Relaxed crystal structures

Cu2CoCl4 (I-42m), relaxed in r2SCAN+U:
{"group": "I-42m", "cell": {"a": 5.372, "c": 10.444}, "sites": [["Cu", "4d", 0, 0.5, 0.25], ["Co", "2a", 0, 0, 0], ["Cl", "8i", 0.2485, 0.2485, 0.1238]]}

RbCoCl3 (Pm-3m), relaxed in HSE06:
{"group": "Pm-3m", "cell": {"a": 4.956}, "sites": [["Rb", "1a", 0, 0, 0], ["Co", "1b", 0.5, 0.5, 0.5], ["Cl", "3c", 0, 0.5, 0.5]]}

KCoCl3 (R-3c), relaxed in r2SCAN+U:
{"group": "R-3c", "cell": {"a": 6.945, "c": 16.624}, "sites": [["K", "6a", 0, 0, 0.25], ["Co", "6b", 0, 0, 0], ["Cl", "18e", 0.4524, 0, 0.25]]}

CoCl2 (I-42d), relaxed in r2SCAN+U:
{"group": "I-42d", "cell": {"a": 5.545, "c": 10.219}, "sites": [["Co", "4a", 0, 0, 0], ["Cl", "8d", 0.2321, 0.25, 0.125]]}
